Relaxed structures from a DFT study of these cases:
- Al (Fm-3m)
- pseudomorphic Al on W(110)

They can include metastable forms and reference structures, such as a clean host or a free molecule. Learned potentials proposed many of the starting structures, and made any amorphous part.

Whole layers (AlW8), relaxed in r2SCAN+rVV10 with the first 2 atoms held:
9
Lattice="2.738 0 0 1.8254 2.5814 0 0 0 37.6" pbc="T T F"
W 0 0 2
W 0.913 1.291 4.236
W 1.825 2.58 6.476
W 0.912 1.289 8.709
W 1.824 2.578 10.951
W 0.91 1.288 13.187
W 4.56 2.579 15.42
W 0.913 1.285 17.64
Al 2.214 2.3 19.844

Whole layers (AlW8), relaxed in PBEsol with the first 2 atoms held:
9
Lattice="2.7319 0 0 1.8212 2.5756 0 0 0 37.5154" pbc="T T F"
W 0 0 1.996
W 0.911 1.288 4.226
W 1.822 2.575 6.458
W 0.913 1.287 8.686
W 1.825 2.574 10.924
W 0.914 1.286 13.153
W 1.824 2.575 15.381
W 0.916 1.285 17.596
Al 2.254 2.271 19.808

Whole layers (AlW8), relaxed in rev-vdW-DF2 with the first 2 atoms held:
9
Lattice="2.747 0 0 1.8314 2.5899 0 0 0 37.7237" pbc="T T F"
W 0 0 2.007
W 0.916 1.295 4.249
W 1.832 2.59 6.495
W 0.918 1.294 8.736
W 1.835 2.589 10.986
W 0.919 1.294 13.228
W 0.003 0 15.468
W 0.921 1.293 17.695
Al 2.292 2.266 19.927

Whole layers (AlW8), relaxed in RPBE with the first 2 atoms held:
9
Lattice="2.7691 0 0 1.8461 2.6108 0 0 0 38.0271" pbc="T T F"
W 0 0 2.023
W 0.923 1.305 4.284
W 0 0 6.548
W 0.923 1.305 8.806
W 1.846 2.61 11.074
W 3.692 1.306 13.334
W 2.767 0.001 15.592
W 3.691 1.306 17.836
Al 2.296 2.292 20.083

Whole layers (Al2W8), relaxed in r2SCAN+rVV10 with the first 2 atoms held:
10
Lattice="2.738 0 0 1.8254 2.5814 0 0 0 37.6" pbc="T T F"
W 0 0 2
W 0.913 1.291 4.236
W 1.826 2.581 6.476
W 0.913 1.29 8.71
W 1.826 2.58 10.952
W 0.913 1.289 13.189
W 1.825 2.58 15.417
W 0.915 1.288 17.647
Al 2.257 2.274 19.822
Al 2.091 0.453 22.179

Whole layers (Al2W8), relaxed in r2SCAN+rVV10 with the first 2 atoms held:
10
Lattice="2.738 0 0 1.8254 2.5814 0 0 0 37.6" pbc="T T F"
W 0 0 2
W 0.913 1.291 4.236
W 2.738 0.001 6.475
W 3.65 1.293 8.71
W 2.737 0.003 10.951
W 3.65 1.295 13.188
W 2.736 0.005 15.418
W 0.916 1.292 17.642
Al 2.108 2.385 19.799
Al 3.443 1.44 22.092

Whole layers (Al2W8), relaxed in PBEsol with the first 2 atoms held:
10
Lattice="2.7319 0 0 1.8212 2.5756 0 0 0 37.5154" pbc="T T F"
W 0 0 1.995
W 0.911 1.288 4.226
W 1.821 2.575 6.458
W 0.91 1.287 8.687
W 1.821 2.574 10.923
W 0.91 1.286 13.153
W 4.551 2.574 15.379
W 0.913 1.283 17.599
Al 2.144 2.344 19.761
Al 3.451 1.42 22.074

Whole layers (Al2W8), relaxed in rev-vdW-DF2 with the first 2 atoms held:
10
Lattice="2.747 0 0 1.8314 2.5899 0 0 0 37.7237" pbc="T T F"
W 0 0 2.007
W 0.916 1.295 4.249
W 1.831 2.589 6.494
W 0.916 1.293 8.734
W 1.832 2.588 10.982
W 0.917 1.293 13.225
W 1.832 2.589 15.463
W 0.922 1.292 17.695
Al 2.179 2.345 19.868
Al 3.454 1.443 22.204

Whole layers (Al2W8), relaxed in RPBE with the first 2 atoms held:
10
Lattice="2.7691 0 0 1.8461 2.6108 0 0 0 38.0271" pbc="T T F"
W 0 0 2.023
W 0.923 1.305 4.284
W 1.846 2.61 6.547
W 0.922 1.304 8.805
W 1.845 2.61 11.072
W 0.922 1.304 13.332
W 2.767 0 15.587
W 0.925 1.302 17.836
Al 2.191 2.365 20.027
Al 3.51 1.433 22.368

Whole layers (Al3W8), relaxed in r2SCAN+rVV10 with the first 2 atoms held:
11
Lattice="2.738 0 0 1.8254 2.5814 0 0 0 37.6" pbc="T T F"
W 0 0 2
W 0.913 1.291 4.236
W 1.827 2.581 6.475
W 0.915 1.29 8.71
W 1.829 2.579 10.95
W 0.918 1.287 13.187
W 1.831 2.577 15.417
W 0.921 1.284 17.642
Al 2.078 2.402 19.778
Al 3.457 1.424 22.035
Al 2.175 2.329 24.329

Whole layers (Al3W8), relaxed in r2SCAN+rVV10 with the first 2 atoms held:
11
Lattice="2.738 0 0 1.8254 2.5814 0 0 0 37.6" pbc="T T F"
W 0 0 2
W 0.913 1.291 4.236
W 1.826 2.581 6.475
W 0.914 1.29 8.71
W 1.827 2.58 10.949
W 0.915 1.289 13.187
W 1.826 2.58 15.416
W 0.918 1.286 17.641
Al 1.954 2.489 19.773
Al 3.247 1.57 22.038
Al 1.813 0.651 24.306

Whole layers (Al3W8), relaxed in PBEsol with the first 2 atoms held:
11
Lattice="2.7319 0 0 1.8212 2.5756 0 0 0 37.5154" pbc="T T F"
W 0 0 1.995
W 0.911 1.288 4.226
W 2.731 0.001 6.458
W 3.642 1.29 8.688
W 2.73 0.003 10.923
W 3.64 1.292 13.155
W 2.728 0.005 15.381
W 3.642 1.29 17.599
Al 2.037 2.425 19.736
Al 3.301 1.525 22.02
Al 1.854 0.62 24.31

Whole layers (Al3W8), relaxed in rev-vdW-DF2 with the first 2 atoms held:
11
Lattice="2.747 0 0 1.8314 2.5899 0 0 0 37.7237" pbc="T T F"
W 0 0 2.007
W 0.916 1.295 4.249
W 1.833 2.589 6.494
W 0.919 1.292 8.736
W 1.836 2.586 10.982
W 0.921 1.29 13.227
W 1.835 2.586 15.465
W 0.924 1.287 17.696
Al 2.069 2.419 19.841
Al 3.297 1.54 22.143
Al 1.814 0.651 24.459

Whole layers (Al3W8), relaxed in RPBE with the first 2 atoms held:
11
Lattice="2.7691 0 0 1.8461 2.6108 0 0 0 38.0271" pbc="T T F"
W 0 0 2.023
W 0.923 1.305 4.284
W 0.001 0 6.548
W 0.924 1.306 8.807
W 0.001 0 11.073
W 3.692 1.306 13.335
W 2.767 0.001 15.59
W 0.926 1.303 17.838
Al 2.084 2.441 20.002
Al 3.345 1.542 22.316
Al 1.872 0.629 24.635

Whole layers (AlW8), relaxed in r2SCAN+rVV10 with the first 2 atoms held:
9
Lattice="2.738 0 0 1.8254 2.5814 0 0 0 37.6" pbc="T T F"
W 0 0 2
W 0.913 1.291 4.236
W 1.825 2.58 6.475
W 0.913 1.288 8.71
W 1.826 2.577 10.948
W 0.913 1.285 13.179
W 4.559 2.578 15.396
Al 3.352 1.494 17.587
W 1.864 2.545 19.706

Whole layers (AlW8), relaxed in PBEsol with the first 2 atoms held:
9
Lattice="2.7319 0 0 1.8212 2.5756 0 0 0 37.5154" pbc="T T F"
W 0 0 1.996
W 0.911 1.288 4.226
W 2.731 0.001 6.458
W 3.641 1.29 8.687
W 2.73 0.002 10.921
W 3.641 1.29 13.146
W 2.727 0.004 15.359
Al 3.307 1.527 17.553
W 1.862 2.548 19.674

Whole layers (AlW8), relaxed in rev-vdW-DF2 with the first 2 atoms held:
9
Lattice="2.747 0 0 1.8314 2.5899 0 0 0 37.7237" pbc="T T F"
W 0 0 2.007
W 0.916 1.295 4.249
W 2.747 0.001 6.494
W 3.662 1.296 8.736
W 2.747 0.001 10.982
W 3.662 1.296 13.221
W 2.745 0.002 15.447
Al 3.307 1.548 17.651
W 1.872 2.561 19.781

Whole layers (AlW8), relaxed in RPBE with the first 2 atoms held:
9
Lattice="2.7691 0 0 1.8461 2.6108 0 0 0 38.0271" pbc="T T F"
W 0 0 2.023
W 0.923 1.305 4.284
W 2.769 0 6.547
W 3.691 1.306 8.806
W 2.768 0.001 11.07
W 3.691 1.306 13.325
W 2.766 0.002 15.567
Al 3.34 1.555 17.792
W 1.885 2.582 19.937
